Relaxed crystal structures

VIr (P4/mmm), relaxed in PBE:
{"group": "P4/mmm", "cell": {"a": 2.75, "c": 3.674}, "sites": [["V", "1a", 0, 0, 0], ["Ir", "1d", 0.5, 0.5, 0.5]]}

VIr (Cmmm), relaxed in PBE:
{"group": "Cmmm", "cell": {"a": 5.819, "b": 6.751, "c": 2.813}, "sites": [["V", "4g", 0.2962, 0, 0], ["Ir", "4j", 0, 0.2159, 0.5]]}

V3Ir (Pm-3n), relaxed in PBE:
{"group": "Pm-3n", "cell": {"a": 4.782}, "sites": [["Ir", "2a", 0, 0, 0], ["V", "6c", 0.25, 0, 0.5]]}

VIr3 (I4/mmm), relaxed in PBE:
{"group": "I4/mmm", "cell": {"a": 3.842, "c": 7.656}, "sites": [["V", "2a", 0, 0, 0], ["Ir", "2b", 0, 0, 0.5], ["Ir", "4d", 0, 0.5, 0.25]]}

VIr3 (P63/mmc), relaxed in PBE:
{"group": "P6_3/mmc", "cell": {"a": 5.459, "c": 4.354}, "sites": [["V", "2c", "1/3", "2/3", 0.25], ["Ir", "6h", 0.8325, 0.665, 0.25]]}

VIr4 (I4/m), relaxed in PBE:
{"group": "I4/m", "cell": {"a": 6.07, "c": 3.855}, "sites": [["V", "2a", 0, 0, 0], ["Ir", "8h", 0.2025, 0.3974, 0]]}

VIr (Pmma), relaxed in PBE:
{"group": "Pmma", "cell": {"a": 4.344, "b": 2.751, "c": 4.662}, "sites": [["V", "2e", 0.25, 0, 0.3172], ["Ir", "2f", 0.25, 0.5, 0.811]]}

V3Ir5 (Cmmm), relaxed in PBE:
{"group": "Cmmm", "cell": {"a": 7.728, "b": 7.544, "c": 3.845}, "sites": [["V", "2a", 0, 0, 0], ["V", "4h", 0.2565, 0, 0.5], ["Ir", "2b", 0.5, 0, 0], ["Ir", "4e", 0.25, 0.25, 0], ["Ir", "4j", 0, 0.242, 0.5]]}

V3Ir5 (Amm2), relaxed in PBE:
{"group": "Amm2", "cell": {"a": 4.358, "b": 5.464, "c": 9.391}, "sites": [["V", "2a", 0, 0, 0], ["V", "2a", 0, 0, 0.5045], ["V", "2b", 0.5, 0, 0.3308], ["Ir", "4d", 0, 0.2499, 0.2586], ["Ir", "2b", 0.5, 0, 0.8345], ["Ir", "4e", 0.5, 0.2501, 0.5802]]}

V7Ir9 (I4/mmm), relaxed in PBE:
{"group": "I4/mmm", "cell": {"a": 7.76, "c": 7.427}, "sites": [["Ir", "2a", 0, 0, 0], ["V", "2b", 0, 0, 0.5], ["V", "4c", 0, 0.5, 0], ["V", "8h", 0.2423, 0.2423, 0], ["Ir", "16n", 0, 0.2502, 0.256]]}

VIr2 (Immm), relaxed in PBE:
{"group": "Immm", "cell": {"a": 2.707, "b": 8.258, "c": 3.784}, "sites": [["V", "2a", 0, 0, 0], ["Ir", "4g", 0, 0.3371, 0]]}

V9Ir7 (I4/mmm), relaxed in PBE:
{"group": "I4/mmm", "cell": {"a": 7.722, "c": 7.458}, "sites": [["V", "2a", 0, 0, 0], ["Ir", "2b", 0, 0, 0.5], ["Ir", "4c", 0, 0.5, 0], ["Ir", "8h", 0.244, 0.244, 0], ["V", "16n", 0, 0.2513, 0.2568]]}

VOs (Pm-3m), no spin, relaxed in PBE:
{"group": "Pm-3m", "cell": {"a": 3.019}, "sites": [["V", "1a", 0, 0, 0], ["Os", "1b", 0.5, 0.5, 0.5]]}
